Relaxed surfaces of Li3Cu2Zn4 (P-3m1)

Miller indices refer to the conventional cell with roughly a = 4.2 Å, c = 7.8 Å. A slab's termination, or an adsorbate's site, needn't be the most stable one. Unless it was free, the lattice is the bulk crystal's, which may come from another functional.

A (0001) slab (4 Cu, 6 Li and 8 Zn atoms), relaxed in r2SCAN:
18
Lattice="4.1731 0 0 -2.0865 3.614 0 0 0 28.8864" pbc="T T F"
Li 2.087 1.205 7.031
Zn 0 0 8.204
Cu 0 2.409 8.833
Zn 2.087 1.205 9.671
Li 0 0 10.651
Zn 0 2.409 11.433
Cu 2.087 1.205 12.226
Zn 0 0 13.125
Li 0 2.409 14.003
Li 2.087 1.205 14.884
Zn 0 0 15.761
Cu 0 2.409 16.66
Zn 2.087 1.205 17.453
Li 0 0 18.236
Zn 0 2.409 19.216
Cu 2.087 1.205 20.053
Zn 0 0 20.682
Li 0 2.409 21.855

A (01-11) slab (16 Cu, 24 Li and 32 Zn atoms), relaxed in r2SCAN:
72
Lattice="4.1731 0 0 0 17.1179 0 0 0 27.2441" pbc="T T F"
Li 0 17.1 6.976
Li 0 4.637 7.287
Li 2.087 13.373 7.274
Zn 2.087 1.404 7.912
Zn 0 9.863 8.077
Zn 2.087 6.28 8.35
Zn 0 14.832 8.358
Cu 0 2.404 8.704
Cu 2.087 11.051 8.698
Cu 2.087 16.133 8.697
Cu 0 7.483 8.918
Zn 2.087 3.771 9.059
Zn 0 12.366 9.062
Zn 2.087 8.697 9.483
Zn 0 0.08 9.664
Li 0 5.106 9.892
Li 2.087 13.718 9.889
Li 2.087 1.532 10.429
Li 0 10.101 10.495
Li 2.087 6.425 10.857
Li 0 14.917 10.9
Zn 0 2.846 11.12
Zn 2.087 11.448 11.107
Zn 2.087 16.299 11.318
Zn 0 7.757 11.421
Cu 2.087 4.025 11.759
Cu 0 12.552 11.805
Cu 0 0.519 12.147
Cu 2.087 9.095 12.091
Zn 0 5.352 12.515
Zn 2.087 13.906 12.52
Zn 2.087 1.724 12.952
Zn 0 10.251 13.003
Li 2.087 6.739 13.303
Li 0 15.275 13.363
Li 0 3.053 13.627
Li 2.087 11.61 13.617
Li 0 7.924 13.942
Li 2.087 16.506 13.881
Zn 2.087 4.412 14.241
Zn 0 12.939 14.292
Zn 0 0.757 14.724
Zn 2.087 9.311 14.729
Cu 2.087 14.144 15.097
Cu 0 5.568 15.153
Cu 2.087 2.111 15.44
Cu 0 10.638 15.485
Zn 2.087 6.906 15.823
Zn 0 15.482 15.926
Zn 0 3.215 16.137
Zn 2.087 11.817 16.124
Li 2.087 16.863 16.344
Li 0 8.237 16.387
Li 2.087 4.562 16.749
Li 0 13.131 16.815
Li 0 0.945 17.355
Li 2.087 9.557 17.352
Zn 2.087 14.583 17.58
Zn 0 5.966 17.761
Zn 2.087 2.297 18.182
Zn 0 10.891 18.185
Cu 2.087 7.18 18.326
Cu 0 3.612 18.547
Cu 2.087 12.259 18.54
Cu 0 15.648 18.547
Zn 0 8.383 18.894
Zn 2.087 16.949 18.886
Zn 2.087 4.8 19.167
Zn 0 13.259 19.332
Li 0 1.29 19.97
Li 2.087 10.026 19.957
Li 2.087 14.681 20.268

A (01-12) slab (8 Cu, 12 Li and 16 Zn atoms), relaxed in r2SCAN:
36
Lattice="4.1731 0 0 0 10.6037 0 0 0 24.3611" pbc="T T F"
Li 0 4.55 6.955
Zn 2.087 6.406 7.488
Cu 0 7.69 7.711
Li 0 0.069 7.891
Zn 2.087 8.979 8.058
Zn 2.087 1.553 8.59
Zn 2.087 4.209 8.901
Cu 0 2.81 8.973
Li 0 5.736 9.335
Li 2.087 7.222 9.898
Zn 0 8.807 9.916
Cu 2.087 10.229 10.204
Zn 0 0.932 10.608
Li 2.087 2.503 10.901
Zn 0 3.961 11.142
Cu 2.087 5.276 11.478
Zn 0 6.792 11.768
Li 2.087 8.352 12.045
Li 0 9.642 12.316
Zn 2.087 0.599 12.593
Cu 0 2.114 12.883
Zn 2.087 3.429 13.219
Li 0 4.888 13.46
Zn 2.087 6.459 13.753
Cu 0 7.765 14.157
Zn 2.087 9.187 14.445
Li 0 0.168 14.463
Li 2.087 1.655 15.026
Cu 2.087 4.58 15.388
Zn 0 3.182 15.46
Zn 0 5.837 15.771
Zn 0 9.015 16.303
Li 2.087 7.322 16.47
Cu 2.087 10.304 16.65
Zn 0 0.985 16.873
Li 2.087 2.84 17.406

A (01-13) slab (10 Cu, 15 Li and 20 Zn atoms), relaxed in r2SCAN:
45
Lattice="4.1731 0 0 -2.0865 13.332 0 0 0 22.703" pbc="T T F"
Li 2.086 7.481 6.713
Li 2.086 1.666 6.959
Li 2.085 13.144 7.003
Zn 0.001 3.276 7.207
Cu 2.086 4.56 7.212
Zn -0.003 5.931 7.311
Zn -0.002 8.996 7.29
Zn -0.001 11.644 7.265
Cu 2.085 10.336 7.357
Zn -0.002 1.423 9.144
Zn 2.086 6.077 9.147
Li 2.085 2.956 9.221
Cu 0 13.309 9.179
Cu 0 7.489 9.261
Zn 2.086 8.858 9.328
Zn 2.086 11.904 9.291
Li 0 4.52 9.421
Li 0 10.397 9.439
Zn 2.087 1.428 11.278
Cu 0 2.878 11.335
Zn 2.086 4.445 11.316
Li 2.086 7.343 11.343
Li 0 0 11.351
Li 0.001 5.989 11.36
Zn 0 8.887 11.387
Cu 2.087 10.454 11.368
Zn 0 11.904 11.425
Li 2.087 2.935 13.264
Li 2.086 8.812 13.282
Zn 0 1.428 13.412
Zn 0.001 4.474 13.375
Cu 2.087 5.843 13.442
Cu 2.086 0.023 13.524
Li 0.002 10.376 13.482
Zn 0 7.255 13.556
Zn 2.088 11.909 13.558
Cu 0.002 2.996 15.346
Zn 2.088 1.688 15.438
Zn 2.088 4.336 15.413
Zn 2.089 7.401 15.392
Cu 0.001 8.772 15.491
Zn 2.086 10.056 15.496
Li 0.002 0.188 15.7
Li 0.001 11.666 15.744
Li 0.001 5.851 15.99
